Relaxed point defects in MgCdLiAlTe4 (I-4)

Each is one defect in a periodic cell, named by the atoms that it adds and removes. Nearby atoms may have rearranged, and its site needn't be the most stable one. Unless it was free, the lattice is the bulk crystal's, which may come from another functional.

Al in place of one Mg atom (Al17Cd16Li16Mg15Te64, charge +1), relaxed in r2SCAN:
128
Lattice="12.6992 12.6992 0 -12.6992 12.6992 0 0 12.6992 12.7324" pbc="T T T"
Li 3.168 3.168 0.002
Li 3.164 9.509 0.001
Mg -6.33 12.691 0
Mg -0.004 12.689 -0.001
Mg 6.318 12.678 0.001
Li -3.173 15.854 0.001
Mg -6.348 19.038 -0.001
Mg 0.004 19.003 0
Mg 6.338 19.038 0
Li -3.164 22.19 0.023
Te 11.07 14.141 1.524
Te 1.619 23.937 1.52
Te 1.719 4.857 1.573
Te -1.71 7.862 1.61
Te 4.647 7.854 1.6
Te -4.635 11.181 1.605
Te 1.71 11.182 1.601
Te 8.05 11.156 1.579
Te -8.047 14.221 1.582
Te -1.705 14.201 1.608
Te 4.638 14.2 1.613
Te -4.639 17.523 1.598
Te 1.715 17.514 1.609
Te 8.054 17.526 1.606
Te -1.709 20.519 1.594
Te 4.637 20.558 1.617
Al -9.544 12.758 3.147
Al -3.173 25.332 3.15
Cd 0.042 3.215 3.161
Al -3.181 6.351 3.177
Al 3.178 6.357 3.182
Cd -6.34 9.524 3.18
Cd 0.003 9.531 3.181
Al -3.177 12.698 3.185
Al 3.168 12.688 3.186
Cd -6.343 15.882 3.188
Cd -0.006 15.863 3.186
Cd 6.329 15.875 3.183
Al -3.185 19.025 3.191
Al 3.168 19.036 3.185
Cd -6.361 22.206 3.191
Cd -0.047 22.18 3.178
Te 8.052 14.156 4.705
Te 11.033 17.56 4.736
Te 1.649 20.518 4.748
Te 4.623 23.927 4.701
Te 1.635 26.869 4.747
Te 1.655 7.811 4.76
Te -1.67 11.226 4.762
Te 4.688 11.226 4.76
Te -4.707 14.151 4.761
Te 1.653 14.152 4.765
Te -8.026 17.572 4.754
Te -1.673 17.563 4.77
Te 4.666 17.57 4.779
Te -4.691 20.504 4.759
Te 8.01 20.508 4.771
Te -1.663 23.913 4.751
Li 6.323 25.363 6.35
Mg -3.172 9.523 6.366
Li -0.002 12.68 6.362
Mg 3.158 15.848 6.375
Mg -3.195 15.859 6.361
Li -6.355 19.031 6.364
Li 0.011 19.012 6.383
Li 6.345 19.033 6.369
Li 12.679 19.051 6.374
Mg -9.517 22.209 6.356
Mg -3.184 22.201 6.372
Mg 3.161 22.222 6.364
Li -6.334 25.398 6.353
Li -0.006 25.383 6.368
Mg -3.167 28.555 6.358
Mg 3.167 28.574 6.366
Te 1.481 11.038 7.982
Te -1.477 14.336 7.975
Te 4.872 14.347 7.988
Te 1.463 17.327 8.034
Te -4.884 17.373 7.975
Te 7.821 17.367 7.962
Te -7.815 20.706 7.968
Te -1.463 20.697 7.966
Te 4.884 20.713 7.959
Te 11.237 20.751 8.018
Te -4.879 23.727 7.973
Te 1.464 23.73 7.97
Te 7.827 23.729 7.99
Te -1.465 27.05 7.963
Te 4.876 27.052 7.957
Te 1.461 30.083 7.969
Cd -9.514 19.032 9.535
Cd -3.192 19.058 9.537
Al -6.342 22.208 9.546
Al -0.01 22.223 9.545
Cd -3.169 25.393 9.548
Cd 3.165 25.4 9.545
Al -0.001 28.563 9.543
Al 6.328 28.572 9.541
Al -0.073 15.858 9.581
Cd 3.173 19.061 9.552
Al -12.641 22.223 9.577
Al 6.341 22.217 9.556
Cd -9.483 25.345 9.561
Cd 9.479 25.437 9.557
Al -6.347 28.568 9.553
Cd -3.176 31.732 9.551
Te -1.546 17.342 11.149
Te 4.828 17.334 11.122
Te -4.847 20.744 11.134
Te 1.499 20.754 11.122
Te 7.865 20.751 11.125
Te -1.518 23.683 11.128
Te 4.818 23.677 11.123
Te -4.838 27.099 11.124
Te 1.501 27.097 11.125
Te 7.823 27.102 11.144
Te -1.518 30.022 11.122
Te 4.825 30.03 11.131
Te 1.519 33.428 11.145
Te 1.438 14.311 11.202
Te -7.847 23.666 11.152
Te 11.24 23.758 11.205
Mg -0.014 19.064 12.727
Li -3.178 22.213 12.731
Al 12.689 25.386 12.729
Li 3.17 28.549 12.731
Li 9.495 28.558 12.719
Li 3.173 34.9 12.723

One interstitial Li atom (Al16Cd16Li17Mg16Te64, charge +1), relaxed in r2SCAN:
129
Lattice="12.6992 12.6992 0 -12.6992 12.6992 0 0 12.6992 12.7324" pbc="T T T"
Li -3.178 9.515 0.002
Mg -0.001 12.696 0.003
Li -3.18 15.864 0
Li 3.178 15.865 0.003
Li 9.522 15.868 0.002
Mg 6.348 19.045 0.005
Li 3.178 22.212 0.002
Te 1.687 4.826 1.585
Te 4.674 7.838 1.644
Te -1.707 7.859 1.608
Te -4.64 11.186 1.604
Te 1.719 11.182 1.604
Te 8.087 11.208 1.577
Te -8.075 14.186 1.582
Te -1.705 14.217 1.612
Te 4.652 14.211 1.613
Te 10.997 14.206 1.604
Te 1.72 17.539 1.602
Te 8.064 17.538 1.6
Te -4.663 17.562 1.638
Te -1.676 20.568 1.599
Te 4.647 20.559 1.608
Te 1.713 23.889 1.597
Al 3.079 6.34 3.187
Cd -0.022 9.543 3.17
Cd 6.37 9.667 3.197
Al -3.167 12.688 3.176
Al 3.168 12.714 3.178
Al 9.531 12.717 3.192
Cd -6.362 15.741 3.191
Cd 0.028 15.868 3.173
Cd 6.353 15.89 3.184
Cd 12.675 15.873 3.195
Li -6.352 19.049 3.218
Al -3.08 19.06 3.193
Al 3.181 19.052 3.186
Al 9.518 19.05 3.184
Cd 0.03 22.237 3.198
Cd 6.351 22.22 3.184
Al 3.167 25.385 3.193
Te 1.634 7.826 4.771
Te -1.671 11.232 4.769
Te 4.661 11.247 4.789
Te -4.67 14.145 4.787
Te 1.662 14.162 4.77
Te 8.009 14.169 4.762
Te -8.05 17.554 4.755
Te -1.645 17.565 4.775
Te 4.682 17.581 4.765
Te 11.025 17.58 4.765
Te -4.659 20.537 4.764
Te 1.665 20.514 4.768
Te 8.008 20.513 4.764
Te -1.67 23.923 4.761
Te 4.681 23.926 4.763
Te 1.659 26.871 4.76
Li 0 12.69 6.368
Mg -3.169 15.869 6.388
Mg 3.178 15.874 6.366
Li -6.353 19.037 6.434
Li 0.015 19.048 6.378
Li 6.35 19.04 6.366
Mg -9.535 22.218 6.386
Mg 3.175 22.221 6.373
Mg 9.519 22.216 6.366
Mg -3.141 22.271 6.437
Li -6.342 25.402 6.374
Li 0 25.39 6.374
Li 6.342 25.378 6.374
Mg 3.139 28.52 6.434
Mg -3.177 28.569 6.372
Li -0.014 31.731 6.376
Te 1.469 11.039 7.977
Te -1.457 14.359 7.969
Te 4.886 14.362 7.967
Te -4.872 17.38 7.984
Te 1.474 17.381 7.974
Te 7.821 17.385 7.976
Te -7.819 20.716 7.976
Te -1.455 20.708 7.981
Te 4.89 20.711 7.969
Te 11.238 20.715 7.965
Te -4.885 23.749 7.991
Te 1.473 23.735 7.98
Te 7.825 23.736 7.973
Te 4.893 27.048 7.982
Te -1.464 27.061 7.973
Te 1.465 30.088 7.987
Al -0.002 9.526 9.549
Cd -3.173 12.706 9.548
Cd 3.178 12.706 9.548
Al 0 15.877 9.549
Al 6.353 15.868 9.541
Cd 9.54 19.046 9.532
Cd 3.164 19.064 9.534
Al 6.346 22.235 9.54
Cd -3.173 19.057 9.561
Al -6.35 22.224 9.559
Al 0.005 22.233 9.561
Cd -3.164 25.41 9.564
Cd 3.168 25.398 9.563
Al -0.007 28.568 9.56
Al 6.348 28.575 9.559
Cd 3.177 31.75 9.562
Te 1.505 14.403 11.124
Te -1.52 17.334 11.125
Te 4.814 17.326 11.11
Te -4.845 20.753 11.13
Te 1.51 20.753 11.135
Te 7.88 20.771 11.109
Te -7.871 23.687 11.126
Te -1.515 23.689 11.136
Te 4.838 23.687 11.131
Te 11.185 23.692 11.124
Te -4.847 27.107 11.133
Te 1.505 27.105 11.135
Te 7.86 27.106 11.127
Te -1.52 30.042 11.134
Te 4.835 30.039 11.131
Te 1.51 33.459 11.125
Mg 6.35 19.047 12.616
Mg -0.001 12.695 12.726
Li 3.163 15.861 12.721
Mg -0.023 19.053 12.716
Li 3.181 22.219 12.731
Mg -6.343 25.379 12.719
Mg 6.341 25.409 12.721
Mg 0.021 31.736 12.719
Li -3.159 34.917 12.725

Li in place of one Cd atom (Al16Cd15Li17Mg16Te64, charge -1), relaxed in r2SCAN:
128
Lattice="12.6992 12.6992 0 -12.6992 12.6992 0 0 12.6992 12.7324" pbc="T T T"
Li 3.148 3.198 0.035
Mg 6.342 6.347 0.001
Li -3.171 9.513 0.003
Li 3.175 9.51 -0.001
Mg -6.358 12.7 0.01
Mg 6.352 12.689 0.001
Li 9.545 15.833 0.032
Mg 6.354 19.036 0.009
Li 3.17 22.215 0.003
Mg 0.037 6.32 0.057
Mg 12.656 12.717 0.057
Te -1.711 7.857 1.607
Te 4.654 7.863 1.609
Te -4.636 11.189 1.6
Te 1.708 11.185 1.604
Te 8.054 11.179 1.601
Te -8.062 14.198 1.611
Te -1.7 14.205 1.607
Te 4.65 14.209 1.608
Te -4.642 17.531 1.601
Te 1.711 17.536 1.599
Te 8.068 17.545 1.604
Te -1.7 20.555 1.608
Te 4.645 20.553 1.606
Te 1.719 23.885 1.6
Te 1.682 4.806 1.651
Te 11.019 14.239 1.652
Al 3.153 6.321 3.143
Al 9.543 12.726 3.14
Cd -6.347 9.526 3.19
Cd 0 9.501 3.183
Cd 6.351 9.528 3.171
Al -3.177 12.698 3.186
Al 3.176 12.699 3.179
Cd -6.379 15.878 3.179
Cd 0.002 15.878 3.181
Cd 6.379 15.876 3.18
Al -3.18 19.047 3.178
Al 3.174 19.05 3.186
Al 9.553 19.028 3.221
Cd 0.002 22.25 3.18
Al 3.145 25.416 3.222
Li -0.002 28.57 3.189
Te 11.065 17.554 4.713
Te 1.63 26.885 4.717
Te 1.671 7.81 4.757
Te -1.668 11.225 4.759
Te 4.68 11.232 4.761
Te -4.694 14.168 4.756
Te 1.66 14.165 4.76
Te 8.011 14.156 4.758
Te -8.022 17.584 4.76
Te -1.671 17.575 4.76
Te 4.681 17.572 4.757
Te -4.691 20.509 4.76
Te 1.656 20.514 4.759
Te 8.003 20.518 4.757
Te -1.68 23.93 4.753
Te 4.687 23.917 4.757
Mg 9.55 15.907 6.305
Li 12.675 19.016 6.331
Li 0.027 25.402 6.327
Mg 3.152 28.525 6.309
Mg 3.169 9.515 6.355
Li -0.002 12.689 6.37
Li 6.353 12.696 6.362
Mg -3.179 15.865 6.369
Mg 3.174 15.871 6.37
Li -6.354 19.032 6.362
Li 0 19.038 6.371
Li 6.353 19.039 6.365
Mg -3.172 22.222 6.353
Mg 3.177 22.222 6.361
Mg 9.522 22.209 6.361
Li 6.347 25.383 6.365
Te -1.465 27.065 7.942
Te 1.476 11.031 7.976
Te -1.464 14.363 7.975
Te 4.883 14.36 7.972
Te -4.875 17.383 7.978
Te 1.473 17.38 7.983
Te 7.827 17.369 7.964
Te -7.812 20.712 7.965
Te -1.467 20.712 7.969
Te 4.883 20.708 7.971
Te 11.246 20.708 7.96
Te -4.876 23.73 7.971
Te 1.466 23.729 7.968
Te 7.828 23.729 7.977
Te 4.885 27.066 7.96
Te 1.479 30.069 7.953
Al 6.351 15.88 9.547
Cd -9.531 19.039 9.533
Cd 9.526 19.048 9.53
Al -6.351 22.225 9.549
Al 0.004 22.221 9.55
Al 6.349 22.222 9.548
Al 12.693 22.225 9.55
Cd -3.164 25.416 9.533
Cd 3.177 25.401 9.532
Al -0.001 28.569 9.526
Al 6.347 28.566 9.547
Cd 3.163 12.713 9.563
Al -0.002 15.874 9.568
Cd -3.161 19.044 9.563
Cd 3.175 19.053 9.562
Cd 9.529 25.398 9.56
Te 1.495 14.398 11.148
Te -1.508 17.342 11.147
Te 4.833 17.332 11.131
Te 1.495 20.747 11.133
Te 7.857 20.745 11.12
Te -4.846 20.752 11.129
Te -7.865 23.689 11.128
Te -1.517 23.692 11.121
Te 4.832 23.691 11.12
Te 11.193 23.691 11.133
Te -4.846 27.098 11.124
Te 1.503 27.098 11.116
Te 7.856 27.105 11.13
Te -1.514 30.035 11.114
Te 4.836 30.039 11.124
Te 1.507 33.447 11.122
Mg 0.001 25.391 12.727
Li -3.175 28.563 12.727
Li 3.174 28.56 12.726
Mg -0.005 31.74 12.725
Li -3.177 34.914 12.73

Li in place of one Mg atom (Al16Cd16Li17Mg15Te64, charge -1), relaxed in r2SCAN:
128
Lattice="12.6992 12.6992 0 -12.6992 12.6992 0 0 12.6992 12.7324" pbc="T T T"
Mg -6.346 6.344 0
Li -12.695 12.699 -0.001
Li 9.557 15.839 0.015
Li 3.178 15.872 0.001
Mg -0.005 19.069 0
Li 3.153 22.236 0.02
Te 1.703 4.825 1.611
Te -1.701 7.855 1.606
Te 4.648 7.86 1.611
Te -4.645 11.193 1.596
Te 1.71 11.191 1.602
Te 8.074 11.2 1.605
Te -8.061 14.207 1.61
Te -1.702 14.212 1.608
Te 4.654 14.21 1.606
Te 11.017 14.169 1.575
Te -4.637 17.545 1.602
Te 1.71 17.547 1.599
Te 8.071 17.535 1.592
Te -1.694 20.582 1.617
Te 4.649 20.557 1.601
Te 1.704 23.932 1.564
Cd 0.052 22.298 3.145
Al 3.165 6.344 3.176
Cd -6.359 9.533 3.183
Cd -0.003 9.526 3.183
Cd 6.364 9.546 3.17
Al -3.181 12.7 3.181
Al 3.177 12.707 3.182
Al 9.552 12.747 3.169
Cd 12.653 15.821 3.152
Cd -6.359 15.873 3.169
Cd 0.004 15.889 3.184
Cd 6.368 15.879 3.184
Al 9.525 19.044 3.185
Al -3.166 19.067 3.175
Al 3.175 19.059 3.185
Al 3.152 25.361 3.166
Te 1.66 7.818 4.76
Te -1.674 11.229 4.76
Te 4.675 11.228 4.759
Te -4.686 14.174 4.758
Te 1.661 14.171 4.76
Te 8 14.165 4.774
Te -8.019 17.582 4.76
Te -1.67 17.586 4.76
Te 4.684 17.578 4.753
Te 11.034 17.578 4.758
Te -4.69 20.52 4.76
Te 1.657 20.524 4.753
Te 8.007 20.518 4.753
Te -1.67 23.937 4.756
Te 4.693 23.933 4.771
Te 1.666 26.862 4.755
Mg 3.163 9.528 6.375
Li -6.341 12.695 6.368
Li -0.003 12.694 6.374
Li 6.341 12.694 6.371
Mg -3.166 15.869 6.373
Mg 3.18 15.877 6.372
Mg 9.517 15.877 6.359
Li -6.349 19.044 6.364
Li 6.349 19.042 6.364
Li 0.001 19.054 6.358
Mg -3.17 22.235 6.353
Mg 3.181 22.219 6.355
Mg 9.517 22.216 6.372
Li 0.003 25.393 6.357
Mg 3.169 28.561 6.353
Li 0.001 31.736 6.363
Te 1.464 11.03 7.975
Te -1.458 14.373 7.968
Te 4.878 14.358 7.973
Te -4.877 17.386 7.972
Te 1.472 17.4 7.957
Te 7.821 17.386 7.979
Te -7.813 20.715 7.966
Te -1.466 20.721 7.966
Te 4.887 20.715 7.97
Te 11.236 20.703 7.954
Te -4.879 23.734 7.973
Te 1.477 23.732 7.973
Te 7.828 23.742 7.977
Te -1.464 27.067 7.966
Te 4.889 27.066 7.966
Te 1.477 30.079 7.973
Al 6.338 15.876 9.544
Cd 3.176 19.047 9.541
Cd 9.526 19.067 9.543
Al 0.003 22.226 9.548
Al 6.357 22.231 9.543
Cd -3.18 25.41 9.545
Cd 3.184 25.403 9.546
Al -0.003 28.58 9.549
Cd -3.109 12.662 9.578
Cd 3.107 12.752 9.58
Al -6.339 15.87 9.553
Al 0.042 15.858 9.558
Cd -3.163 19.048 9.555
Cd -9.533 19.068 9.556
Al -6.363 22.237 9.554
Al 12.654 22.251 9.562
Te -1.507 17.338 11.117
Te 4.833 17.342 11.13
Te -4.847 20.756 11.121
Te 1.506 20.752 11.127
Te 7.856 20.761 11.13
Te -7.886 23.699 11.114
Te -1.516 23.694 11.124
Te 4.843 23.696 11.128
Te -4.852 27.104 11.127
Te 1.507 27.105 11.125
Te 7.874 27.099 11.114
Te -1.514 30.047 11.128
Te 4.838 30.042 11.121
Te 1.497 33.463 11.119
Te 1.461 14.396 11.156
Te 11.227 23.711 11.157
Li 3.148 15.848 12.706
Mg 0.001 19.029 12.731
Mg 6.348 19.05 12.727
Li -3.178 22.215 12.731
Li 3.179 22.217 12.731
Li 9.55 22.246 12.706
Mg -6.375 25.395 12.727
Mg -0.002 25.398 12.731
Mg 6.371 25.401 12.73
Li -3.179 28.57 12.73

Mg in place of one Al atom (Al15Cd16Li16Mg17Te64, charge -1), relaxed in r2SCAN:
128
Lattice="12.6992 12.6992 0 -12.6992 12.6992 0 0 12.6992 12.7324" pbc="T T T"
Mg 0 6.351 0
Mg 12.694 12.696 0.002
Li -9.525 15.87 0.002
Li -3.196 15.879 0.018
Li 3.199 15.853 0.018
Li 9.523 15.865 0
Te 1.704 4.838 1.605
Te -1.706 7.86 1.607
Te 4.648 7.863 1.598
Te -4.637 11.192 1.6
Te 1.719 11.166 1.619
Te 8.056 11.184 1.588
Te -8.048 14.206 1.602
Te -1.697 14.194 1.596
Te 4.656 14.2 1.622
Te 10.999 14.212 1.613
Te -4.647 17.546 1.613
Te 8.06 17.542 1.598
Te 1.71 17.555 1.588
Te -1.711 20.582 1.627
Te 4.65 20.56 1.608
Te 1.715 23.891 1.6
Al 3.179 6.356 3.177
Cd -6.348 9.534 3.183
Cd 0.002 9.529 3.186
Cd 6.349 9.53 3.18
Al -9.529 12.713 3.186
Al -3.168 12.706 3.18
Al 3.175 12.692 3.187
Al 9.512 12.698 3.175
Cd -6.348 15.883 3.179
Cd 0.003 15.883 3.151
Cd 6.349 15.881 3.18
Al 9.526 19.046 3.187
Al -3.181 19.059 3.186
Al 3.167 19.05 3.179
Cd 0.001 22.233 3.184
Cd -0.002 28.583 3.21
Te 1.664 7.823 4.749
Te 7.985 14.158 4.741
Te -8.001 17.589 4.741
Te -1.681 23.922 4.745
Te -1.674 11.227 4.766
Te 4.68 11.222 4.769
Te -4.69 14.165 4.761
Te 1.657 14.172 4.753
Te -1.668 17.576 4.752
Te 4.679 17.585 4.762
Te 11.012 17.577 4.774
Te -4.698 20.517 4.768
Te 1.662 20.521 4.764
Te 8.009 20.518 4.761
Te 4.677 23.931 4.761
Te 1.673 26.875 4.771
Li -0.017 25.374 6.345
Li 0.011 6.36 6.355
Li 0.002 12.693 6.363
Mg -9.517 15.917 6.378
Mg -3.178 15.875 6.361
Mg 3.176 15.868 6.363
Li -6.355 19.042 6.373
Li -0.002 19.041 6.363
Li 6.355 19.038 6.373
Mg -9.526 22.209 6.373
Mg -3.181 22.226 6.367
Mg 3.168 22.228 6.377
Mg 9.526 22.216 6.378
Li -6.353 25.388 6.369
Li 6.342 25.398 6.372
Mg -3.191 28.527 6.375
Te -1.511 26.987 7.87
Te 1.523 30.163 7.887
Te 1.472 11.035 7.975
Te -1.465 14.365 7.968
Te 4.888 14.367 7.969
Te -4.877 17.382 7.976
Te 1.475 17.384 7.975
Te 7.828 17.391 7.978
Te -7.807 20.718 7.974
Te -1.465 20.715 7.965
Te 4.887 20.714 7.965
Te 11.23 20.711 7.975
Te -4.889 23.726 7.973
Te 1.477 23.741 7.978
Te 7.819 23.736 7.972
Te 4.881 27.06 7.971
Cd 3.181 12.702 9.543
Al -0.001 15.877 9.548
Cd -9.544 19.035 9.505
Cd -3.178 19.06 9.542
Al -6.352 22.226 9.543
Al -0.007 22.243 9.546
Cd -3.154 25.423 9.489
Al -6.334 28.581 9.548
Al 6.334 28.572 9.548
Cd -3.179 12.703 9.551
Cd 3.182 19.059 9.552
Al 6.348 22.226 9.553
Cd 3.154 25.427 9.598
Mg -0.001 28.574 9.553
Cd -3.149 31.732 9.602
Al 0.003 34.913 9.55
Te 1.504 14.404 11.125
Te -1.516 17.344 11.124
Te 4.836 17.342 11.127
Te -4.842 20.758 11.127
Te 1.501 20.756 11.12
Te 7.848 20.763 11.121
Te -7.865 23.691 11.127
Te -1.521 23.698 11.119
Te 4.839 23.681 11.121
Te 11.186 23.694 11.123
Te -4.838 27.096 11.117
Te 7.853 27.103 11.126
Te 4.834 30.048 11.123
Te 1.51 33.454 11.127
Te 1.586 27.056 11.226
Te -1.592 30.091 11.227
Mg -6.353 19.044 12.722
Mg 6.356 19.051 12.726
Li -3.169 22.224 12.725
Li 3.175 22.217 12.724
Li 9.521 22.214 12.723
Mg -6.344 25.401 12.719
Mg 0.04 25.382 12.72
Mg 6.338 25.391 12.723
Mg -0.043 31.761 12.723
Li 3.172 34.913 12.728
